Relaxed structures from a DFT study of a Si dangling bond (backed by three Si, a model of the Pb1 centre) near the interface of SiO2 on Si(001)

They can include metastable forms and reference structures, such as a clean host or a free molecule. Learned potentials proposed many of the starting structures, and made any amorphous part.

A reaction's end (H6O86Si166, charge +1, net moment 1 μB), relaxed in HSE06:
258
Lattice="12.1738 0 0 0 12.1738 0 -0.3008 0.1299 29.8115" pbc="T T T"
O 0.971 8.327 0.021
O 5.98 6.074 0.121
Si 9.419 11.273 0.123
O 3.842 1.346 0.272
Si 2.459 8.96 0.398
Si 5.169 2.21 0.536
O 10.489 10.133 0.491
Si 2.25 0.92 0.572
Si 4.475 5.609 0.633
Si 11.731 7.678 0.642
Si 11.887 3.905 0.748
Si 7.476 6.597 0.676
Si 7.218 10.499 0.687
Si 9.534 3.292 0.937
O 9.888 0.344 1.016
H 6.141 1.097 1.185
Si 2.314 10.976 1.69
Si 3.512 7.37 1.834
Si 10.934 9.438 1.933
Si 1.107 2.441 1.963
Si 12.103 5.868 1.992
Si 7.223 8.538 1.967
Si 4.797 3.827 2.117
Si 8.427 4.982 2.073
Si 6.211 11.981 2.147
Si 9.679 1.401 2.245
Si 0.527 10.41 3.194
Si 4.125 11.54 3.191
Si 2.905 3.137 3.333
Si 1.769 6.637 3.267
Si 5.326 8 3.256
Si 9.068 9.092 3.342
Si 6.666 4.28 3.432
Si 10.265 5.56 3.413
Si 7.879 0.672 3.532
Si 11.595 1.78 3.478
Si 3.555 1.23 4.586
Si 1.139 8.54 4.561
Si 10.887 3.68 4.71
Si 2.371 4.922 4.738
Si 5.996 6.172 4.661
Si 4.766 9.785 4.661
Si 8.477 10.922 4.727
Si -0.038 12.103 4.744
Si 7.207 2.483 4.824
Si 9.671 7.344 4.783
Si 1.788 0.606 6.036
Si 5.338 1.83 6.047
Si 11.539 7.97 6.041
Si 2.935 9.147 5.996
Si 6.605 10.358 6.041
Si 9.079 3.074 6.098
Si 0.529 4.304 6.062
Si 4.207 5.524 6.057
Si 7.812 6.733 6.069
Si 10.289 11.545 6.087
Si 9.677 1.226 7.413
Si 1.151 2.453 7.38
Si 4.781 3.675 7.399
Si 8.437 4.904 7.426
Si -0.063 6.131 7.406
Si 3.576 7.347 7.397
Si 7.211 8.547 7.429
Si 10.898 9.745 7.448
Si 2.368 10.962 7.396
Si 5.994 12.189 7.397
Si 7.83 0.635 8.745
Si 11.502 1.856 8.753
Si 2.962 3.074 8.752
Si 6.608 4.269 8.767
Si 10.279 5.52 8.758
Si 1.761 6.721 8.761
Si 5.395 7.931 8.783
Si 9.051 9.137 8.785
Si 0.545 10.391 8.777
Si 4.179 11.568 8.761
Si -0.068 0.053 10.125
Si 3.567 1.242 10.099
Si 7.238 2.456 10.12
Si 10.904 3.69 10.112
Si 2.378 4.894 10.12
Si 5.992 6.086 10.142
Si 9.643 7.299 10.144
Si 1.133 8.543 10.104
Si 4.791 9.76 10.125
Si 8.441 10.993 10.106
Si 5.397 1.843 11.449
Si 2.956 9.132 11.449
Si 1.751 0.66 11.486
Si 9.068 3.1 11.468
Si 0.572 4.272 11.476
Si 4.175 5.489 11.525
Si 7.821 6.671 11.513
Si 11.485 7.923 11.461
Si 6.616 10.394 11.464
Si 10.264 11.625 11.458
Si 9.684 1.295 12.821
Si -0.029 6.098 12.809
Si 7.192 8.544 12.784
Si 10.836 9.764 12.765
Si 2.336 10.958 12.766
Si 6.002 12.222 12.827
Si 1.192 2.481 12.894
Si 4.81 3.633 12.852
Si 8.448 4.857 12.92
Si 3.537 7.341 12.855
Si 8.992 9.198 14.111
Si 0.504 10.32 14.084
Si 4.144 11.553 14.122
Si 7.832 0.748 14.158
Si 11.5 1.899 14.208
Si 10.36 5.506 14.18
Si 1.741 6.691 14.246
Si 5.379 7.975 14.16
Si 3.054 3.009 14.288
Si 6.581 4.219 14.279
Si 9.722 7.4 15.42
Si 8.375 11.065 15.427
Si -0.097 12.147 15.41
Si 5.981 6.16 15.483
Si 1.056 8.541 15.549
Si 4.778 9.784 15.533
Si 3.594 1.095 15.62
Si 10.929 3.71 15.629
Si 2.507 4.89 15.6
Si 7.149 2.387 15.747
Si 7.948 6.591 16.64
Si 10.286 11.43 16.713
Si 1.779 0.095 16.797
Si 2.839 9.35 16.804
Si 6.443 10.927 16.76
Si 8.893 3.553 16.875
Si 0.687 4.316 16.927
Si 11.254 8.453 16.871
Si 5.536 1.039 16.995
Si 4.312 5.567 17.007
O 8.299 5.064 17.107
O 10.742 9.948 17.233
O 2.332 10.816 17.303
O 0.407 5.766 17.608
H 4.8 4.341 17.703
H 10.043 0.137 17.885
O 7.854 7.627 17.895
O 3.086 8.416 18.137
O 6.885 10.154 18.15
O 1.267 0.754 18.192
O 1.05 3.331 18.174
O 9.232 3.103 18.412
O 11.341 7.831 18.375
Si 4.156 7.297 18.64
Si 11.708 6.339 18.837
Si 7.035 8.677 18.798
O 5.549 8.069 18.946
Si 1.583 2.08 19.038
O 10.374 5.457 18.983
Si 4.603 1.331 19.206
O 3.194 2.175 19.233
Si 9.668 4.141 19.585
O 4.32 12.014 19.814
O 3.725 6.721 20.119
O 5.622 2.118 20.188
O 0.402 6.339 20.176
O 7.836 8.83 20.188
O 0.776 1.968 20.437
O 8.397 4.632 20.421
O 10.751 3.399 20.486
H 2.131 10.994 20.607
O 6.074 5.736 20.789
O 10.581 0.866 21.146
O 7.995 1.477 21.097
H 2.431 7.931 21.054
O 8.697 11.157 21.127
Si 3.461 11.387 21.065
Si 11.53 2.187 21.175
Si 4.705 6.359 21.379
Si 6.543 2.035 21.513
Si 7.269 4.928 21.509
Si 8.12 9.702 21.519
Si 0.55 6.969 21.649
Si 9.101 0.443 21.658
O 1.747 8.042 21.719
O 4.217 10.109 21.702
O 6.715 3.529 22.104
O 11.357 7.711 22.055
O 3.343 0.354 22.211
O 5.045 7.696 22.205
O 4.005 5.237 22.301
O 6.727 9.796 22.318
O 9.207 9.049 22.496
O 5.849 1.097 22.648
O 0.777 5.709 22.638
Si 5.238 9.251 22.593
O 11.771 2.643 22.709
O 7.788 5.838 22.744
Si 4.323 1.148 23.21
O 3.874 2.692 23.176
O 9.98 4.578 23.187
Si 10.401 8.266 23.21
O 9.022 0.529 23.276
Si 3.868 4.242 23.566
Si 11.003 3.511 23.835
Si 8.972 5.665 23.827
O 9.752 7.051 24.068
Si 1.071 5.32 24.163
O 11.261 9.175 24.245
O 4.997 9.416 24.197
O 2.458 4.533 24.281
O 11.266 0.242 24.514
Si 9.821 0.95 24.602
O 4.227 0.469 24.687
O 10.09 2.535 24.74
O -0.084 4.321 24.715
O 5.036 4.52 24.661
O 1.127 6.668 25.037
O 1.674 12.017 24.981
O 8.41 5.151 25.244
O 4.822 7.052 25.174
Si 5.436 8.514 25.467
O 7.059 8.512 25.646
Si 0.204 12.163 25.637
Si 3.072 0.117 25.761
O 9.009 0.489 25.905
Si 4.952 5.602 25.857
Si 11.171 9.386 25.852
O 9.583 9.439 26.144
O -0.248 10.752 26.327
Si 1.115 7.381 26.477
O 2.253 8.529 26.511
O 0.305 1.315 26.609
O 11.862 8.139 26.643
O 2.905 1.404 26.745
Si 7.781 5.082 26.712
Si 8.069 9.279 26.655
O 3.291 11.02 26.731
O 3.691 5.227 26.777
O 6.288 5.684 26.751
O 4.806 8.998 26.883
O 7.45 10.762 26.877
O 7.564 3.542 27.143
Si 3.311 9.495 27.25
Si 8.261 12.12 27.202
Si 1.556 1.935 27.467
O 1.751 3.553 27.644
O 1.4 6.215 27.591
O 8.735 5.892 27.748
O 7.245 1.047 27.803
Si 2.482 5.011 27.808
O 8.162 8.482 28.059
Si 7.272 2.554 28.365
O 9.322 11.772 28.375
Si 8.742 7.152 28.79
O 3.01 9.403 28.845
O 1.301 1.228 28.908
O 5.798 2.728 29.085
H -0.191 4.257 29.148
O 3.171 5.157 29.28
O 10.261 7.423 29.344
O 8.439 2.824 29.433
